Relaxed surfaces of GeO2 (Pmn21)

Miller indices refer to the conventional cell with roughly a = 2.9 Å, b = 22.5 Å, c = 4.5 Å. A slab's termination, or an adsorbate's site, needn't be the most stable one. Unless it was free, the lattice is the bulk crystal's, which may come from another functional.

A (010) slab (10 Ge and 20 O atoms), relaxed in r2SCAN with the first 18 atoms held:
30
Lattice="2.8686 0 0 0 4.4538 0 0 0 35.7168" pbc="T T F"
O 0 0.985 11.377
Ge 1.434 0.139 12.241
O 0 3.722 13.093
O 1.434 1.469 13.589
Ge 0 2.382 14.414
O 1.434 3.196 15.335
O 0 1.256 15.994
Ge 1.434 2.07 16.916
O 0 2.984 17.741
O 1.434 0.73 18.236
Ge 0 4.314 19.089
O 1.434 3.467 19.953
O 0 1.239 20.42
Ge 1.434 2.089 21.284
O 0 2.94 22.147
O 1.434 0.713 22.614
Ge 0 4.316 23.478
O 1.434 3.466 24.341
O 0 0.735 6.881
Ge 1.434 0.22 7.855
O 0 3.599 8.639
O 1.434 1.454 9.215
Ge 0 2.366 10.042
O 1.434 3.213 10.902
O 0 1.24 24.815
Ge 1.434 2.086 25.675
O 0 2.998 26.502
O 1.434 0.853 27.077
Ge 0 4.232 27.862
O 1.434 3.717 28.836

A (010) slab (10 Ge and 20 O atoms), relaxed in r2SCAN:
30
Lattice="2.8686 0 0 0 4.4538 0 0 0 35.9082" pbc="T T F"
O 0 0.748 6.845
Ge 1.434 0.221 7.81
O 0 3.563 8.557
O 1.434 1.392 9.211
Ge 0 2.384 9.976
O 1.434 3.211 10.88
O 0 1.286 11.578
Ge 1.434 2.111 12.486
O 0 3.034 13.302
O 1.434 0.779 13.815
Ge 0 4.357 14.66
O 1.434 3.505 15.52
O 0 1.279 15.996
Ge 1.434 2.131 16.857
O 0 2.985 17.717
O 1.434 0.758 18.191
Ge 0 4.358 19.051
O 1.434 3.506 19.912
O 0 1.279 20.388
Ge 1.434 2.13 21.248
O 0 3.006 22.093
O 1.434 0.807 22.606
Ge 0 4.338 23.422
O 1.434 3.513 24.33
O 0 0.984 25.028
Ge 1.434 0.158 25.932
O 0 3.619 26.697
O 1.434 1.336 27.351
Ge 0 2.448 28.098
O 1.434 2.975 29.063

A (001) slab (30 Ge and 60 O atoms), relaxed in r2SCAN with the first 35 atoms held:
90
Lattice="2.8686 0 0 0 22.4762 0 0 0 27.0069" pbc="T T F"
O 1.434 0.234 11.149
O 1.434 18.284 11.134
O 1.434 4.852 11.42
O 1.434 9.277 11.404
O 1.434 13.666 11.405
O 0 2.446 11.633
O 0 20.526 11.66
Ge 0 5.773 12.235
Ge 0 10.141 12.254
Ge 0 14.53 12.251
Ge 1.434 3.271 12.546
Ge 1.434 21.378 12.53
O 1.434 6.598 13.148
O 1.434 11.004 13.104
O 1.434 15.383 13.121
O 0 4.192 13.361
O 0 22.242 13.376
O 0 8.81 13.632
O 0 13.199 13.631
O 0 17.624 13.647
O 1.434 1.951 13.887
O 1.434 20.03 13.86
Ge 1.434 7.946 14.478
Ge 1.434 12.335 14.48
Ge 1.434 16.703 14.462
Ge 0 1.098 14.757
Ge 0 19.205 14.773
O 0 7.093 15.348
O 0 11.472 15.331
O 0 15.878 15.375
O 1.434 0.234 15.603
O 1.434 18.284 15.588
O 1.434 4.852 15.874
O 1.434 9.277 15.858
O 1.434 13.666 15.859
O 1.434 5.453 6.605
O 1.434 13.875 6.845
O 1.434 9.517 6.868
O 0 2.332 7.047
O 0 20.806 7.084
Ge 0 5.79 7.675
Ge 0 10.056 7.833
Ge 0 14.418 7.809
Ge 1.434 3.004 7.909
Ge 1.434 21.289 8.066
O 0 4.215 8.578
O 1.434 6.695 8.638
O 1.434 11.125 8.611
O 1.434 15.5 8.567
O 0 22.335 8.898
O 0 8.842 9.214
O 0 13.245 9.22
O 0 17.666 9.181
O 1.434 20.024 9.406
O 1.434 2.021 9.464
Ge 1.434 7.933 10.035
Ge 1.434 12.332 10.041
Ge 1.434 16.709 9.972
Ge 0 1.095 10.29
Ge 0 19.197 10.331
O 0 7.087 10.891
O 0 11.469 10.88
O 0 15.873 10.893
O 0 2.441 16.117
O 0 20.519 16.118
Ge 0 5.765 16.676
Ge 0 10.131 16.708
Ge 0 14.534 16.713
Ge 1.434 3.278 17.035
Ge 1.434 21.366 16.97
O 1.434 11.047 17.52
O 1.434 15.46 17.54
O 1.434 6.594 17.602
O 0 4.234 17.827
O 0 22.275 17.795
O 0 8.91 18.116
O 0 13.316 18.125
O 1.434 2.064 18.44
O 0 17.651 18.425
O 1.434 20.13 18.37
Ge 1.434 7.859 18.942
Ge 1.434 12.249 18.91
Ge 1.434 16.441 19.096
Ge 0 0.984 19.198
Ge 0 19.224 19.331
O 0 7.377 19.925
O 0 11.716 19.875
O 0 15.771 19.96
O 1.434 0.433 20.158
O 1.434 18.883 20.401

A (011) slab (30 Ge and 60 O atoms), relaxed in r2SCAN with the first 51 atoms held:
90
Lattice="2.8686 0 0 0 22.9132 0 0 0 29.368" pbc="T T F"
O 1.434 10.933 11.229
O 0 13.188 11.319
Ge 0 19.302 11.272
O 0 2.252 11.449
Ge 0 5.633 11.393
O 1.434 22.901 11.405
Ge 1.434 16.787 11.453
O 1.434 6.619 12.129
Ge 1.434 3.239 12.185
O 0 8.883 12.173
Ge 1.434 12.506 12.32
O 1.434 18.556 12.25
O 0 20.858 12.33
O 0 16.155 12.509
O 0 4.301 12.805
Ge 1.434 21.863 13.018
Ge 1.434 8.2 13.171
O 0 11.824 13.322
O 1.434 14.079 13.414
O 0 22.875 13.68
O 1.434 2.204 13.756
Ge 0 15.091 14.076
O 0 7.533 14.19
O 1.434 9.774 14.266
O 1.434 20.799 14.585
Ge 0 1.537 14.776
O 1.434 16.097 14.763
O 0 18.398 14.844
Ge 0 10.787 14.931
O 1.434 5.436 15.142
O 1.434 11.799 15.598
Ge 0 20.168 15.641
O 0 14.054 15.688
O 1.434 0.854 15.774
O 0 3.118 15.818
Ge 0 6.498 15.762
Ge 1.434 17.653 15.822
O 1.434 7.485 16.497
O 0 9.749 16.542
Ge 1.434 4.105 16.554
O 1.434 19.422 16.619
Ge 1.434 13.372 16.689
O 0 21.723 16.699
O 0 17.021 16.878
O 0 5.167 17.174
Ge 1.434 22.729 17.387
Ge 1.434 9.066 17.54
O 0 12.69 17.691
O 1.434 14.945 17.782
O 0 0.828 18.049
O 1.434 3.07 18.125
O 0 11.908 6.808
O 0 7.798 7.739
Ge 1.434 11.654 7.872
Ge 1.434 7.43 8.792
O 1.434 13.294 8.828
O 0 10.919 8.969
O 1.434 1.056 9.293
O 0 6.582 9.772
Ge 0 14.129 9.77
O 1.434 8.907 9.912
O 1.434 15.185 10.21
O 1.434 19.804 10.247
Ge 0 0.743 10.36
O 0 17.352 10.441
Ge 0 9.908 10.581
O 1.434 4.572 10.769
Ge 0 16.055 18.401
O 0 8.378 18.533
O 1.434 10.581 18.668
O 1.434 21.639 18.953
Ge 0 2.38 19.124
Ge 0 11.724 19.286
O 1.434 16.725 19.315
O 0 19.185 19.363
O 1.434 6.347 19.579
Ge 0 20.956 20.023
O 1.434 1.722 20.124
O 1.434 12.46 20.114
Ge 0 7.579 20.237
O 0 3.922 20.257
Ge 1.434 18.5 20.586
Ge 1.434 5.055 20.823
O 1.434 8.404 20.939
O 1.434 20.33 21.099
O 0 22.519 21.101
O 0 17.825 21.434
Ge 1.434 0.741 21.705
O 0 5.815 21.721
O 0 1.475 22.552

A (031) slab (30 Ge and 60 O atoms), relaxed in r2SCAN with the first 39 atoms held:
90
Lattice="2.8686 0 0 0 26.1478 0 0 0 26.1529" pbc="T T F"
O 0 25.587 10.727
O 1.434 7.47 10.868
O 0 15.173 10.909
Ge 1.434 0.615 11.091
Ge 0 8.647 11.157
O 0 1.823 11.32
O 1.434 20.244 11.313
O 1.434 9.823 11.447
O 1.434 23.438 11.442
O 0 5.332 11.546
Ge 1.434 11.671 11.95
O 0 18.067 12.36
O 1.434 13.519 12.455
Ge 0 20.001 12.52
Ge 0 14.694 12.741
O 1.434 0.165 12.918
O 0 8.207 13.022
O 0 21.821 12.997
O 1.434 3.674 13.144
O 0 11.363 13.122
O 1.434 15.872 13.053
Ge 1.434 22.999 13.309
Ge 0 4.882 13.373
Ge 1.434 17.692 13.53
O 0 24.174 13.595
O 1.434 6.058 13.737
O 1.434 19.626 13.691
Ge 0 26.025 14.101
Ge 1.434 7.897 14.191
O 0 1.715 14.556
O 0 14.255 14.607
O 1.434 9.746 14.696
O 0 17.449 14.737
Ge 1.434 2.891 14.919
Ge 0 10.923 14.986
O 0 4.099 15.149
O 1.434 22.52 15.142
O 1.434 12.099 15.275
O 1.434 25.714 15.27
O 1.434 5.217 6.898
O 0 9.718 6.958
O 1.434 17.923 7.298
Ge 0 6.259 7.362
O 1.434 7.509 7.497
Ge 1.434 9.392 7.973
Ge 0 17.667 8.343
O 1.434 11.376 8.484
O 0 15.716 8.48
O 0 19.597 8.949
Ge 0 12.424 9.028
O 1.434 13.627 9.123
O 1.434 24.03 9.081
O 1.434 1.53 9.209
O 0 5.916 9.216
O 0 9.082 9.326
Ge 1.434 20.626 9.535
O 0 21.828 9.608
Ge 0 2.644 9.678
Ge 1.434 15.539 9.689
O 1.434 17.384 9.734
O 1.434 3.832 9.816
Ge 0 23.723 10.116
Ge 1.434 5.717 10.377
O 0 11.962 10.78
O 0 7.6 15.403
Ge 1.434 13.895 15.895
O 0 20.254 16.293
Ge 0 22.079 16.343
O 1.434 15.831 16.443
Ge 0 17.009 16.5
O 1.434 2.425 16.744
O 0 10.475 16.831
O 0 24.043 16.946
O 1.434 5.984 16.951
O 0 13.628 16.962
Ge 1.434 25.208 17.006
O 1.434 18.063 17.102
Ge 0 7.249 17.209
O 1.434 21.933 17.545
O 0 0.143 17.562
O 1.434 8.329 17.676
Ge 1.434 19.944 17.69
Ge 0 2.033 18.058
Ge 1.434 10.205 18.087
O 0 4.007 18.553
Ge 1.434 5.173 18.582
O 0 19.745 18.743
O 0 6.347 19.033
O 1.434 1.817 19.107
O 0 10.272 19.191
